Relaxed surfaces of CuTe3SHgSnAu (Cm)

Miller indices refer to the conventional cell with roughly a = 8.7 Å, b = 8.7 Å, c = 14.9 Å, beta = 125.6°. A slab's termination, or an adsorbate's site, needn't be the most stable one. Unless it was free, the lattice is the bulk crystal's, which may come from another functional.

A (001) slab with S added as an adsorbate (Au2Cu2Hg2S3Sn2Te6), relaxed in RPBE with the first 11 atoms held:
17
Lattice="6.3875 0 0 0.0879 6.3869 0 0 0 26.8076" pbc="T T F"
Au 4.432 1.234 7.338
Te 2.575 5.921 7.55
Te 6.352 2.961 7.624
Hg 4.316 4.257 9.171
Sn 1.185 1.169 9.533
S 6.256 6.17 11.062
Te 2.88 2.841 11.179
Cu 4.824 1.258 12.264
Cu 1.325 4.806 12.264
Te 6.189 3.078 13.661
Te 3.163 6.146 13.661
Hg 1.306 1.268 15.416
Sn 4.581 4.509 15.531
S 3.388 2.744 16.773
Te 5.733 0.152 17.334
Au 2 4.102 18.005
S 0.491 5.388 19.145

A (001) slab with S added as an adsorbate (Au2Cu2Hg2S3Sn2Te6), relaxed in RPBE with the first 11 atoms held:
17
Lattice="6.3875 0 0 0.0879 6.3869 0 0 0 26.8076" pbc="T T F"
Au 4.432 1.234 7.338
Te 2.575 5.921 7.55
Te 6.352 2.961 7.624
Hg 4.316 4.257 9.171
Sn 1.185 1.169 9.533
S 6.256 6.17 11.062
Te 2.88 2.841 11.179
Cu 4.824 1.258 12.264
Cu 1.325 4.806 12.264
Te 6.189 3.078 13.661
Te 3.163 6.146 13.661
Hg 1.364 1.385 15.366
Sn 4.459 4.417 15.545
S 3.249 2.724 16.856
Au 2.014 4.586 17.557
S 4.839 5.738 17.635
Te 0.563 0.356 17.935

A (001) slab with S added as an adsorbate (Au2Cu2Hg2S3Sn2Te6), relaxed in RPBE with the first 12 atoms held:
17
Lattice="6.3875 0 0 0.0879 6.3869 0 0 0 26.8076" pbc="T T F"
Au 1.614 4.437 7.012
Te 6.111 6.205 6.983
S 3.311 2.902 7.391
Sn 4.573 4.511 8.746
Hg 1.147 1.131 9.055
Te 6.189 3.078 10.647
Te 3.163 6.146 10.647
Cu 4.824 1.258 12.043
Cu 1.325 4.806 12.043
Te 2.88 2.841 13.128
S 6.256 6.17 13.246
Sn 1.185 1.169 14.775
Hg 3.883 4.297 15.34
Te 0.077 3.397 16.314
Te 2.459 6.105 16.996
Au 4.246 1.279 17.793
S 6.043 2.543 18.524

A (001) slab with S added as an adsorbate (Au2Cu2Hg2S3Sn2Te6), relaxed in RPBE with the first 11 atoms held:
17
Lattice="6.3875 0 0 0.0879 6.3869 0 0 0 26.8076" pbc="T T F"
Au 4.432 1.234 7.338
Te 2.575 5.921 7.55
Te 6.352 2.961 7.624
Hg 4.316 4.257 9.171
Sn 1.185 1.169 9.533
S 6.256 6.17 11.062
Te 2.88 2.841 11.179
Cu 4.824 1.258 12.264
Cu 1.325 4.806 12.264
Te 6.189 3.078 13.661
Te 3.163 6.146 13.661
Hg 0.831 0.864 15.183
Sn 4.495 4.425 15.609
Te 6.157 5.986 17.437
Au 1.774 4.322 17.547
S 3.635 2.905 17.664
S 4.849 3.523 19.13
